Relaxed structures: Fmmm Cs2P3(100) on F-43m InP(110)

2 cells of Cs2P3(100) on 6 of InP(110), with [010] along [1-1-1]; the film is strained by +2.2% and −3.7% in the plane and −0.4% along its normal. The learned potential PET-MAD placed the film on the substrate, for up to three pairs of terminations. DFT then relaxed up to 6 Å on each side of the interface, with the rest of the substrate held and the rest of the film rigid, and the same atoms of each slab alone.

The interface (40 Cs, 66 In and 126 P atoms), relaxed in r2SCAN+rVV10:
232
Lattice="8.3241 5.886 0 -8.3241 11.772 0 0 0 60.48" pbc="T T F"
P -2.083 4.235 7.158
P 2.079 4.235 7.158
P -6.245 10.121 7.158
P -2.083 10.121 7.158
P 2.079 10.121 7.158
P -2.083 16.007 7.158
In -0.003 5.468 7.819
In 4.159 5.468 7.819
In -4.165 11.354 7.819
In -0.003 11.354 7.819
In 4.16 11.354 7.819
In -0.003 17.24 7.819
In 2.084 2.93 9.378
In -2.079 8.816 9.378
In 2.084 8.816 9.378
In 6.246 8.816 9.378
In -2.079 14.702 9.378
In 2.084 14.702 9.378
P 0.002 1.466 9.478
P -4.16 7.352 9.478
P 0.002 7.352 9.478
P 4.164 7.352 9.478
P -4.16 13.238 9.478
P 0.002 13.238 9.478
P -2.08 4.383 11.512
P 2.082 4.383 11.512
P -6.242 10.269 11.512
P -2.08 10.269 11.512
P 2.082 10.269 11.512
P -2.08 16.155 11.512
In 0.002 5.865 11.572
In 4.164 5.865 11.572
In -4.16 11.752 11.572
In 0.002 11.752 11.572
In 4.164 11.752 11.572
In 0.002 17.638 11.572
P 0 1.472 13.618
In -2.081 2.943 13.618
In 2.081 2.943 13.618
P -4.162 7.358 13.618
P 0 7.358 13.618
P 4.162 7.358 13.618
In -6.243 8.829 13.618
In -2.081 8.829 13.618
In 2.081 8.829 13.618
P -4.162 13.244 13.618
P 0 13.244 13.618
In -2.081 14.715 13.618
In 0 0 15.699
P -2.081 4.415 15.699
P 2.081 4.415 15.699
P 6.243 4.414 15.699
In -4.162 5.886 15.699
In 0 5.886 15.699
In 4.162 5.886 15.699
P -6.243 10.301 15.699
P -2.081 10.301 15.699
P 2.081 10.301 15.699
In -4.162 11.772 15.699
In 0 11.772 15.699
P 0 1.472 17.78
In -2.081 2.943 17.78
In 2.081 2.943 17.78
P -4.162 7.358 17.78
P 0 7.358 17.78
P 4.162 7.358 17.78
In -6.243 8.829 17.78
In -2.081 8.829 17.78
In 2.081 8.829 17.78
P -4.162 13.244 17.78
P 0 13.244 17.78
In -2.081 14.715 17.78
In 0 0 19.861
P -2.081 4.415 19.861
P 2.081 4.415 19.861
P 6.243 4.414 19.861
In -4.162 5.886 19.861
In 0 5.886 19.861
In 4.162 5.886 19.861
P -6.243 10.301 19.861
P -2.081 10.301 19.861
P 2.081 10.301 19.861
In -4.162 11.772 19.861
In 0 11.772 19.861
P 0 1.472 21.942
In -2.081 2.943 21.942
In 2.081 2.943 21.942
P -4.162 7.358 21.942
P 0 7.358 21.942
P 4.162 7.358 21.942
In -6.243 8.829 21.942
In -2.081 8.829 21.942
In 2.081 8.829 21.942
P -4.162 13.244 21.942
P 0 13.244 21.942
In -2.081 14.715 21.942
In -4.147 11.676 23.918
In -0.004 0.018 24.036
P 2.041 4.414 24.043
P 6.242 4.445 23.968
In 4.134 5.892 24.008
P -6.265 10.275 24.025
In 0.037 11.732 23.982
In 4.171 11.755 24.001
P -2.076 4.384 24.079
In -0.018 5.921 24.071
P -2.039 10.239 24.072
P 2.104 10.243 24.084
P -4.196 13.343 25.814
In -2.047 14.676 25.99
In 1.973 2.895 26.126
P -4.139 7.429 26.07
P 0.054 13.241 26.053
P -0.05 1.369 26.205
In -2.033 2.945 26.231
P 4.159 7.352 26.151
In 2.048 8.795 26.242
In -6.243 8.907 26.195
P 0.011 7.278 26.263
In -2.014 8.841 26.267
In 4.102 5.221 27.522
In -4.164 11.556 27.497
In 4.232 11.365 27.626
In -0.004 11.434 27.802
P -2.163 15.806 28.207
In -0.107 17.346 28.191
In 0.165 5.633 28.286
P -6.158 10.302 28.322
P 2.127 3.999 28.4
P -2.05 4.301 28.438
P 2.135 10.231 28.434
P -2.176 10.326 28.387
Cs 4.59 7.602 30.137
P 0.962 7.024 30.341
Cs -4.536 8.083 30.282
P -0.804 8.252 30.299
P 7.286 5.472 30.704
P -0.212 15.228 30.774
Cs 4.621 3.446 31.512
Cs -6.106 12.034 31.801
Cs -1.838 5.42 32.045
P 1.588 5.89 32.106
P -1.451 9.107 32.155
Cs 1.97 9.738 32.151
P 7.211 6.727 32.447
P 1.016 14.716 32.448
P 0.937 6.861 33.934
P -0.699 8.241 33.958
P 7.925 5.806 34.251
P 0.706 15.766 34.261
Cs -0.183 12.084 34.459
Cs -4.12 9.147 34.627
Cs 0.114 3.378 34.662
Cs 4.329 6.249 34.653
P 3.564 2.72 35.023
P 4.8 9.802 35.011
P 3.501 11.513 35.016
P -3.595 12.698 35.013
P 2.919 3.583 36.891
Cs -1.788 6.45 36.885
P 5.419 8.911 36.881
Cs 1.785 8.976 36.887
Cs -6.539 11.919 36.887
P -2.905 11.854 36.881
P 2.918 12.412 36.891
Cs -1.787 15.279 36.885
P 3.547 2.699 38.74
P 4.781 9.784 38.734
P 3.547 11.528 38.74
P -3.543 12.727 38.734
Cs -0.002 3.302 39.233
Cs 4.164 6.243 39.232
Cs -4.16 9.186 39.232
Cs -0.002 12.131 39.233
P 7.697 5.643 39.727
P 0.618 6.845 39.724
P -0.627 8.586 39.727
P 0.618 15.674 39.724
Cs -2.377 6.033 41.578
P 1.257 5.968 41.572
P 7.08 6.526 41.582
Cs 2.375 9.393 41.575
P -1.244 9.469 41.582
Cs -5.95 12.336 41.575
P 1.257 14.797 41.572
Cs -2.377 14.862 41.578
P 7.71 5.642 43.431
P 0.619 6.841 43.425
P -0.615 8.585 43.431
P 0.619 15.67 43.425
Cs 0.002 3.3 43.923
Cs 4.16 6.245 43.924
Cs -4.164 9.188 43.924
Cs 0.002 12.129 43.923
P 3.535 2.7 44.418
P 4.78 9.788 44.415
P 3.535 11.529 44.418
P -3.544 12.731 44.415
P 2.919 3.583 46.272
Cs -1.788 6.45 46.266
P 5.419 8.911 46.263
Cs 1.785 8.976 46.269
Cs -6.539 11.919 46.269
P -2.905 11.854 46.263
P 2.918 12.412 46.272
Cs -1.787 15.279 46.266
P 3.588 2.731 48.13
P 4.746 9.761 48.122
P 3.588 11.56 48.13
P -3.578 12.704 48.122
Cs -0.001 3.298 48.524
Cs 4.165 6.245 48.519
Cs -4.16 9.188 48.519
Cs -0.001 12.127 48.524
P 7.676 5.623 49.06
P 0.643 6.842 49.063
P -0.649 8.566 49.06
P 0.643 15.671 49.063
Cs -2.087 5.778 50.925
P 1.437 6.132 50.928
P 6.885 6.35 50.92
P -1.44 9.293 50.92
Cs 2.101 9.632 50.892
Cs -6.223 12.575 50.892
Cs -2.087 14.607 50.925
P 1.437 14.961 50.928
P 7.624 5.573 52.775
P 0.707 6.935 52.777
P -0.7 8.516 52.775
P 0.707 15.764 52.777
Cs 4.17 6.259 53.301
Cs -4.154 9.202 53.301

The strained slab of Fmmm Cs2P3(100) alone (40 Cs and 60 P atoms), relaxed in r2SCAN+rVV10:
100
Lattice="8.3241 5.886 0 -8.3241 11.772 0 0 0 38.4" pbc="T T F"
Cs 4.195 6.249 7.484
Cs -4.129 9.192 7.484
P 7.695 5.616 7.975
P 0.69 6.868 7.973
P -0.629 8.559 7.975
P 0.69 15.697 7.973
P 1.472 6.11 9.832
P 6.912 6.367 9.837
P -1.412 9.31 9.837
P 1.472 14.939 9.832
Cs -2.07 5.874 9.882
Cs 2.129 9.546 9.887
Cs -6.195 12.489 9.887
Cs -2.07 14.703 9.882
P 7.694 5.621 11.708
P 0.689 6.85 11.705
P -0.63 8.564 11.708
P 0.689 15.679 11.705
Cs 0.032 3.294 12.158
Cs 4.192 6.236 12.243
Cs -4.133 9.179 12.243
Cs 0.032 12.123 12.158
P 3.584 2.705 12.648
P 4.8 9.768 12.643
P 3.584 11.534 12.648
P -3.524 12.711 12.643
P 2.947 3.573 14.514
Cs -1.759 6.44 14.507
P 5.447 8.9 14.504
Cs 1.814 8.965 14.51
P -2.877 11.844 14.504
Cs -6.51 11.908 14.51
P 2.947 12.402 14.514
Cs -1.759 15.269 14.507
P 3.576 2.689 16.363
P 4.81 9.774 16.357
P 3.576 11.518 16.363
P -3.514 12.717 16.357
Cs 0.027 3.292 16.856
Cs 4.192 6.233 16.855
Cs -4.132 9.176 16.855
Cs 0.027 12.121 16.856
P 7.726 5.633 17.35
P 0.647 6.835 17.347
P -0.598 8.575 17.35
P 0.647 15.664 17.347
Cs -2.348 6.022 19.201
P 1.285 5.958 19.195
P 7.109 6.516 19.204
Cs 2.403 9.383 19.198
P -1.215 9.459 19.204
Cs -5.921 12.326 19.198
P 1.285 14.787 19.195
Cs -2.348 14.851 19.201
P 0.648 6.831 21.047
P 0.648 15.66 21.047
P 7.738 5.632 21.054
P -0.586 8.575 21.054
Cs 0.03 3.29 21.546
Cs 4.189 6.234 21.547
Cs -4.135 9.178 21.547
Cs 0.03 12.119 21.546
P 3.564 2.689 22.041
P 4.809 9.778 22.038
P 3.564 11.519 22.041
P -3.515 12.721 22.038
P 2.947 3.573 23.895
Cs -1.759 6.44 23.889
P 5.447 8.9 23.886
Cs 1.814 8.965 23.892
P -2.877 11.844 23.886
Cs -6.51 11.908 23.892
P 2.947 12.402 23.895
Cs -1.759 15.269 23.889
P 4.775 9.751 25.745
P -3.549 12.694 25.745
P 3.616 2.721 25.753
P 3.616 11.55 25.753
Cs 0.028 3.288 26.147
Cs 4.193 6.235 26.142
Cs -4.131 9.178 26.142
Cs 0.028 12.117 26.147
P 7.704 5.613 26.683
P 0.672 6.832 26.686
P -0.62 8.556 26.683
P 0.672 15.661 26.686
Cs -2.059 5.768 28.548
P 6.913 6.34 28.543
P -1.411 9.283 28.543
Cs 2.129 9.622 28.515
Cs -6.195 12.565 28.515
Cs -2.059 14.597 28.548
P 1.466 6.122 28.551
P 1.466 14.951 28.551
P 7.653 5.563 30.398
P 0.736 6.925 30.399
P -0.671 8.506 30.398
P 0.736 15.754 30.399
Cs 4.199 6.248 30.924
Cs -4.126 9.191 30.924
